Relaxed structures: C2/m TaSb2(20-1) on Fm-3m TiC(100)

4 cells of TaSb2(20-1) on 12 of TiC(100), with [1-32] along [011]; the film is strained by +4.9% and +0.8% in the plane and −1.2% along its normal. The learned potential PET-MAD placed the film on the substrate, for up to three pairs of terminations. DFT then relaxed up to 6 Å on each side of the interface, with the rest of the substrate held and the rest of the film rigid, and the same atoms of each slab alone.

The interface (72 C, 48 Sb, 24 Ta and 72 Ti atoms), relaxed in r2SCAN+rVV10:
216
Lattice="9.1767 0 0 0 12.2356 0 0 0 40.32" pbc="T T F"
C -0.001 0 7.27
C 3.058 0 7.27
C 6.117 0 7.27
C -0.001 3.059 7.27
C 3.058 3.059 7.27
C 6.117 3.059 7.27
C -0.001 6.118 7.27
C 3.058 6.118 7.27
C 6.117 6.118 7.27
C -0.001 9.177 7.27
C 3.058 9.177 7.27
C 6.117 9.177 7.27
Ti 1.528 1.53 7.371
Ti 4.587 1.53 7.371
Ti 7.646 1.53 7.371
Ti 1.528 4.589 7.371
Ti 4.587 4.589 7.371
Ti 7.646 4.589 7.371
Ti 1.528 7.648 7.371
Ti 4.587 7.648 7.371
Ti 7.646 7.648 7.371
Ti 1.528 10.707 7.371
Ti 4.587 10.707 7.371
Ti 7.646 10.707 7.371
C 1.528 1.529 9.444
C 4.587 1.529 9.444
C 7.645 1.529 9.444
C 1.528 4.588 9.444
C 4.587 4.588 9.444
C 7.645 4.588 9.444
C 1.528 7.647 9.444
C 4.587 7.647 9.444
C 7.645 7.647 9.444
C 1.528 10.706 9.444
C 4.587 10.706 9.444
C 7.645 10.706 9.444
Ti 3.058 0.002 9.46
Ti 6.117 0.002 9.46
Ti 9.176 0.002 9.46
Ti 3.058 3.061 9.46
Ti 6.117 3.061 9.46
Ti 9.176 3.061 9.46
Ti 3.058 6.12 9.46
Ti 6.117 6.12 9.46
Ti 9.176 6.12 9.46
Ti 3.058 9.178 9.46
Ti 6.117 9.178 9.46
Ti 9.176 9.178 9.46
C 0 -0.001 11.597
C 3.058 -0.001 11.597
C 6.117 -0.001 11.597
Ti 1.528 1.532 11.604
Ti 4.587 1.532 11.604
Ti 7.646 1.532 11.604
C 0 3.058 11.597
C 3.058 3.058 11.597
C 6.117 3.058 11.597
Ti 1.528 4.591 11.604
Ti 4.587 4.591 11.604
Ti 7.646 4.591 11.604
C 0 6.117 11.597
C 3.058 6.117 11.597
C 6.117 6.117 11.597
Ti 1.528 7.649 11.604
Ti 4.587 7.649 11.604
Ti 7.646 7.649 11.604
C 0 9.176 11.597
C 3.058 9.176 11.597
C 6.117 9.176 11.597
Ti 1.528 10.708 11.604
Ti 4.587 10.708 11.604
Ti 7.646 10.708 11.604
Ti 3.063 0 13.745
Ti 3.055 3.059 13.739
Ti 6.113 3.063 13.738
Ti 9.173 3.064 13.735
Ti 3.06 9.174 13.749
Ti 0.001 12.229 13.742
Ti 6.124 12.23 13.744
C 1.534 1.529 13.758
C 4.584 1.531 13.757
C 7.647 1.528 13.756
C 1.523 4.597 13.78
C 4.581 4.594 13.775
C 7.639 4.596 13.767
Ti 3.051 6.124 13.751
Ti 6.114 6.122 13.752
Ti 9.171 6.121 13.755
C 1.531 7.65 13.783
C 7.645 7.65 13.794
C 4.584 7.651 13.788
Ti 0 9.176 13.761
Ti 6.122 9.175 13.757
C 1.536 10.7 13.783
C 4.596 10.7 13.787
C 7.654 10.7 13.768
Ti 7.646 1.525 15.849
Ti 1.53 1.528 15.857
Ti 4.598 1.519 15.862
C 3.043 3.066 15.935
C 6.104 3.061 15.913
C 9.174 3.064 15.898
Ti 1.509 4.588 15.884
Ti 4.553 4.582 15.877
Ti 7.63 4.596 15.874
Ti 1.511 7.641 15.909
Ti 4.594 7.659 15.901
Ti 7.647 7.654 15.91
Ti 1.559 10.72 15.886
Ti 4.614 10.721 15.886
Ti 7.665 10.701 15.898
C 0.016 12.231 15.924
C 3.079 12.229 15.932
C 6.121 12.226 15.92
C 3.04 6.112 15.972
C 6.104 6.126 15.966
C 9.161 6.12 15.967
C 0.006 9.171 15.967
C 3.074 9.189 15.987
C 6.123 9.176 15.98
Ti 6.107 3.031 17.935
Ti 9.149 3.034 17.913
Ti 0.013 0.032 17.956
Ti 6.175 0.023 17.987
Ti 3.113 0.068 17.996
C 7.655 1.529 18.036
Ti 3.036 3.009 17.983
Ti 3.007 6.102 18.013
Ti 6.077 6.099 17.985
Ti 9.13 6.093 18.039
Ti 0.015 9.178 18.03
Ti 3.069 9.185 17.998
C 1.559 1.51 18.052
C 4.57 1.548 18.059
C 7.59 4.559 18.072
C 4.553 7.628 18.141
C 1.549 7.663 18.096
Ti 6.149 9.194 18.052
C 7.703 10.725 18.063
C 4.568 4.577 18.153
C 1.556 10.707 18.209
C 1.443 4.571 18.323
C 7.645 7.648 18.377
C 4.691 10.731 18.4
Sb 0.352 1.838 20.322
Sb 3.94 4.43 20.327
Sb 7.484 4.824 20.263
Sb 1.372 7.518 20.297
Sb 4.833 7.926 20.289
Sb 7.907 10.614 20.292
Sb 2.253 11.077 20.312
Sb 5.794 1.479 20.38
Ta 1.171 4.58 20.534
Ta 7.717 7.725 20.644
Ta 5.086 10.892 20.639
Ta 3.075 1.696 21.154
Ta 5.504 5.928 22.162
Ta 3.028 9.013 22.15
Ta 0.579 12.043 22.203
Ta 7.718 2.868 22.251
Sb 6.999 0.075 22.734
Sb 2.67 6.096 22.724
Sb 0.195 9.188 22.715
Sb 4.927 3.108 22.833
Sb 5.837 8.778 23.041
Sb 8.207 5.682 23.111
Sb 3.443 11.828 23.093
Sb 1.272 2.6 23.162
Sb 7.813 3.022 25.11
Sb 5.519 6.081 25.11
Sb 3.225 9.14 25.11
Sb 0.931 12.199 25.11
Sb 4.196 2.514 25.432
Sb 1.902 5.573 25.432
Sb 8.785 8.632 25.432
Sb 6.49 11.691 25.432
Ta 1.409 2.76 26.06
Ta 8.291 5.819 26.06
Ta 5.997 8.878 26.06
Ta 3.703 11.937 26.06
Ta 8.297 0.952 27.167
Ta 6.003 4.011 27.167
Ta 3.709 7.07 27.167
Ta 1.414 10.129 27.167
Sb 5.515 1.188 27.796
Sb 3.221 4.247 27.796
Sb 0.926 7.306 27.796
Sb 7.809 10.365 27.796
Sb 1.891 0.69 28.122
Sb 8.773 3.749 28.122
Sb 6.479 6.808 28.122
Sb 4.185 9.867 28.122
Sb 8.451 1.085 30.059
Sb 6.157 4.144 30.059
Sb 3.862 7.203 30.059
Sb 1.568 10.262 30.059
Sb 4.82 0.587 30.483
Sb 2.526 3.646 30.483
Sb 0.232 6.704 30.483
Sb 7.114 9.763 30.483
Ta 2.032 0.827 31.032
Ta 8.914 3.886 31.032
Ta 6.62 6.945 31.032
Ta 4.326 10.004 31.032
Ta 6.663 2.09 32.048
Ta 4.369 5.149 32.048
Ta 2.075 8.208 32.048
Ta 8.958 11.267 32.048
Sb 3.88 2.322 32.882
Sb 1.585 5.38 32.882
Sb 8.468 8.439 32.882
Sb 6.174 11.498 32.882
Sb 0.151 1.769 33.111
Sb 7.033 4.828 33.111
Sb 4.739 7.887 33.111
Sb 2.445 10.946 33.111

The strained slab of C2/m TaSb2(20-1) alone (48 Sb and 24 Ta atoms), relaxed in r2SCAN+rVV10:
72
Lattice="9.1767 0 0 0 12.2356 0 0 0 26.88" pbc="T T F"
Sb 0.265 1.953 6.917
Sb 7.147 5.011 6.917
Sb 4.853 8.071 6.917
Sb 2.559 11.129 6.918
Sb 5.716 1.364 7.086
Sb 3.422 4.423 7.086
Sb 1.128 7.482 7.086
Sb 8.01 10.54 7.087
Ta 2.916 1.623 7.964
Ta 0.621 4.682 7.964
Ta 7.504 7.741 7.964
Ta 5.21 10.8 7.964
Ta 7.611 2.925 8.989
Ta 5.316 5.985 8.989
Ta 3.022 9.043 8.989
Ta 0.728 12.102 8.989
Sb 7.084 0.098 9.477
Sb 4.79 3.156 9.477
Sb 2.496 6.215 9.477
Sb 0.202 9.274 9.477
Sb 1.158 2.641 9.977
Sb 8.04 5.699 9.977
Sb 5.747 8.758 9.977
Sb 3.452 11.817 9.977
Sb 7.727 3.053 11.931
Sb 5.432 6.112 11.931
Sb 3.138 9.171 11.931
Sb 0.844 12.23 11.931
Sb 4.109 2.545 12.253
Sb 1.815 5.604 12.253
Sb 8.698 8.663 12.253
Sb 6.404 11.722 12.253
Ta 1.322 2.791 12.881
Ta 8.204 5.85 12.881
Ta 5.91 8.909 12.881
Ta 3.616 11.968 12.881
Ta 8.21 0.983 13.989
Ta 5.916 4.042 13.989
Ta 3.622 7.101 13.989
Ta 1.328 10.16 13.989
Sb 5.428 1.219 14.617
Sb 3.134 4.278 14.617
Sb 0.84 7.337 14.617
Sb 7.722 10.396 14.617
Sb 1.804 0.722 14.943
Sb 8.687 3.78 14.943
Sb 6.392 6.839 14.943
Sb 4.098 9.898 14.943
Sb 8.364 1.116 16.881
Sb 6.07 4.175 16.881
Sb 3.776 7.234 16.881
Sb 1.482 10.293 16.881
Sb 4.733 0.618 17.305
Sb 2.439 3.677 17.305
Sb 0.145 6.736 17.305
Sb 7.027 9.794 17.305
Ta 1.945 0.858 17.853
Ta 8.827 3.917 17.853
Ta 6.533 6.976 17.853
Ta 4.239 10.035 17.853
Ta 6.577 2.121 18.869
Ta 4.282 5.18 18.869
Ta 1.988 8.239 18.869
Ta 8.871 11.298 18.869
Sb 3.793 2.353 19.704
Sb 1.499 5.412 19.704
Sb 8.381 8.47 19.704
Sb 6.087 11.529 19.704
Sb 0.064 1.8 19.932
Sb 6.947 4.859 19.932
Sb 4.652 7.918 19.932
Sb 2.358 10.977 19.932
